Relaxed structures: Fm-3m Pt(111) on Fm-3m La(111)

16 cells of Pt(111) on 9 of La(111), with [01-1] along [10-1]; the film is strained by +0.1% and +0.1% in the plane and +0.0% along its normal. The learned potential PET-MAD placed the film on the substrate, for up to three pairs of terminations. DFT then relaxed up to 6 Å on each side of the interface, with the rest of the substrate held and the rest of the film rigid, and the same atoms of each slab alone.

The interface (La36Pt96), relaxed in r2SCAN+rVV10:
132
Lattice="11.1469 0 0 -5.5734 9.6535 0 0 0 35.84" pbc="T T F"
La 1.861 3.208 6.685
La 5.577 3.208 6.685
La 9.293 3.208 6.685
La 0.003 6.426 6.685
La 3.719 6.426 6.685
La 7.435 6.426 6.685
La -1.854 9.643 6.685
La 1.861 9.643 6.685
La 5.577 9.643 6.685
La 1.864 1.062 9.48
La 5.58 1.062 9.48
La 9.296 1.062 9.48
La 0.006 4.279 9.48
La 3.722 4.279 9.48
La 7.438 4.279 9.48
La -1.851 7.497 9.48
La 1.864 7.497 9.48
La 5.58 7.497 9.48
La -3.192 6.15 12.401
La -5.049 9.371 12.436
La -1.331 2.938 12.48
La 0.526 6.174 12.456
La -1.344 9.37 12.484
La 2.395 9.383 12.519
La 2.389 2.926 12.599
La 6.142 2.909 12.637
La 4.277 6.184 12.618
La 4.122 2.028 15.52
La 2.287 5.22 15.513
La -3.306 8.431 15.546
La 0.388 8.427 15.52
La 0.498 2.03 15.604
La -1.402 5.244 15.554
La 5.949 5.204 15.554
La 4.125 8.355 15.606
La 7.816 2.015 15.657
Pt 2.539 1.868 17.922
Pt 1.122 4.28 17.913
Pt 3.955 4.29 17.854
Pt -3.007 6.702 17.866
Pt -0.228 6.719 17.874
Pt 5.357 6.747 17.924
Pt 2.555 6.761 17.906
Pt -1.609 9.133 17.858
Pt 5.382 1.873 17.988
Pt 6.769 4.273 18.009
Pt -4.45 9.162 17.968
Pt 1.205 9.17 18.013
Pt -1.638 4.243 18.05
Pt 3.943 9.177 18.146
Pt -0.274 1.878 18.163
Pt 8.138 1.889 18.279
Pt -1.622 7.526 20.247
Pt 2.565 0.278 20.293
Pt 5.33 0.276 20.322
Pt 3.94 2.703 20.295
Pt -0.218 5.125 20.315
Pt 2.561 5.109 20.265
Pt 5.329 5.117 20.296
Pt 8.128 5.128 20.335
Pt 1.161 7.511 20.303
Pt 3.949 7.493 20.346
Pt 6.744 7.521 20.291
Pt 10.933 0.273 20.428
Pt 1.193 2.713 20.351
Pt 6.694 2.716 20.423
Pt 8.116 0.258 20.466
Pt 9.536 2.721 20.48
Pt 1.15 1.111 22.627
Pt 3.909 1.108 22.596
Pt 6.675 1.106 22.649
Pt -0.241 3.542 22.641
Pt 2.534 3.531 22.599
Pt 5.284 3.536 22.618
Pt -1.652 5.949 22.594
Pt 1.139 5.931 22.591
Pt 3.914 5.923 22.597
Pt 6.699 5.943 22.596
Pt -3.044 8.344 22.584
Pt -0.271 8.338 22.589
Pt 2.516 8.32 22.637
Pt 5.316 8.328 22.625
Pt 9.491 1.105 22.675
Pt 8.081 3.546 22.653
Pt -0.31 1.94 24.86
Pt 2.477 1.94 24.86
Pt 5.264 1.94 24.86
Pt 8.05 1.94 24.86
Pt -1.703 4.353 24.86
Pt 1.084 4.353 24.86
Pt 3.87 4.353 24.86
Pt 6.657 4.353 24.86
Pt -3.097 6.767 24.86
Pt -0.31 6.767 24.86
Pt 2.477 6.767 24.86
Pt 5.264 6.767 24.86
Pt -4.49 9.18 24.86
Pt -1.703 9.18 24.86
Pt 1.084 9.18 24.86
Pt 3.87 9.18 24.86
Pt 2.477 0.332 27.108
Pt 5.264 0.332 27.108
Pt 8.05 0.332 27.108
Pt 10.837 0.332 27.108
Pt 1.084 2.746 27.108
Pt 3.87 2.746 27.108
Pt 6.657 2.746 27.108
Pt 9.444 2.746 27.108
Pt -0.31 5.159 27.108
Pt 2.477 5.159 27.108
Pt 5.264 5.159 27.108
Pt 8.051 5.159 27.108
Pt -1.703 7.572 27.108
Pt 1.084 7.572 27.108
Pt 3.87 7.572 27.108
Pt 6.657 7.572 27.108
Pt 1.081 1.14 29.394
Pt 3.867 1.14 29.394
Pt 6.654 1.14 29.394
Pt 9.441 1.14 29.394
Pt -0.313 3.553 29.394
Pt 2.474 3.553 29.394
Pt 5.261 3.553 29.394
Pt 8.047 3.553 29.394
Pt -1.706 5.966 29.394
Pt 1.081 5.966 29.394
Pt 3.867 5.966 29.394
Pt 6.654 5.966 29.394
Pt -3.099 8.38 29.394
Pt -0.313 8.38 29.394
Pt 2.474 8.38 29.394
Pt 5.261 8.38 29.394

The strained slab of Fm-3m Pt(111) alone (Pt96), relaxed in r2SCAN+rVV10:
96
Lattice="11.1469 0 0 -5.5734 9.6535 0 0 0 25.6" pbc="T T F"
Pt -0.102 2.047 7.155
Pt 2.685 2.047 7.155
Pt 5.471 2.047 7.155
Pt 8.258 2.047 7.155
Pt -1.495 4.461 7.155
Pt 1.291 4.461 7.155
Pt 4.078 4.461 7.155
Pt 6.865 4.461 7.155
Pt -2.889 6.874 7.155
Pt -0.102 6.874 7.155
Pt 2.685 6.874 7.155
Pt 5.471 6.874 7.155
Pt -4.282 9.288 7.155
Pt -1.496 9.288 7.155
Pt 1.291 9.288 7.155
Pt 4.078 9.288 7.155
Pt -0.139 0.454 9.442
Pt 2.648 0.454 9.442
Pt 5.434 0.454 9.442
Pt 8.221 0.454 9.442
Pt -1.532 2.868 9.442
Pt 1.254 2.868 9.442
Pt 4.041 2.868 9.442
Pt 6.828 2.868 9.442
Pt -2.926 5.281 9.442
Pt -0.139 5.281 9.442
Pt 2.648 5.281 9.442
Pt 5.434 5.281 9.442
Pt -4.319 7.694 9.442
Pt -1.532 7.694 9.442
Pt 1.254 7.694 9.442
Pt 4.041 7.694 9.442
Pt 1.196 1.289 11.687
Pt 3.983 1.289 11.687
Pt 6.769 1.289 11.687
Pt 9.556 1.289 11.687
Pt -0.198 3.703 11.687
Pt 2.589 3.703 11.687
Pt 5.376 3.703 11.687
Pt 8.163 3.703 11.687
Pt -1.591 6.116 11.687
Pt 1.196 6.116 11.687
Pt 3.983 6.116 11.687
Pt 6.769 6.116 11.687
Pt -2.984 8.529 11.687
Pt -0.198 8.529 11.687
Pt 2.589 8.529 11.687
Pt 5.376 8.529 11.687
Pt -0.216 2.103 13.923
Pt 2.571 2.103 13.923
Pt 5.357 2.103 13.923
Pt 8.144 2.103 13.923
Pt -1.609 4.516 13.923
Pt 1.177 4.516 13.923
Pt 3.964 4.516 13.923
Pt 6.751 4.516 13.923
Pt -3.003 6.93 13.923
Pt -0.216 6.93 13.923
Pt 2.571 6.93 13.923
Pt 5.357 6.93 13.923
Pt -4.396 9.343 13.923
Pt -1.609 9.343 13.923
Pt 1.177 9.343 13.923
Pt 3.964 9.343 13.923
Pt -0.216 0.495 16.171
Pt 2.571 0.495 16.171
Pt 5.358 0.495 16.171
Pt 8.144 0.495 16.171
Pt -1.609 2.908 16.171
Pt 1.177 2.908 16.171
Pt 3.964 2.908 16.171
Pt 6.751 2.908 16.171
Pt -3.003 5.322 16.171
Pt -0.216 5.322 16.171
Pt 2.571 5.322 16.171
Pt 5.358 5.322 16.171
Pt -4.396 7.735 16.171
Pt -1.609 7.735 16.171
Pt 1.177 7.735 16.171
Pt 3.964 7.735 16.171
Pt 1.174 1.303 18.457
Pt 3.961 1.303 18.457
Pt 6.748 1.303 18.457
Pt 9.535 1.303 18.457
Pt -0.219 3.716 18.457
Pt 2.568 3.716 18.457
Pt 5.354 3.716 18.457
Pt 8.141 3.716 18.457
Pt -1.612 6.129 18.457
Pt 1.174 6.129 18.457
Pt 3.961 6.129 18.457
Pt 6.748 6.129 18.457
Pt -3.006 8.543 18.457
Pt -0.219 8.543 18.457
Pt 2.568 8.543 18.457
Pt 5.354 8.543 18.457
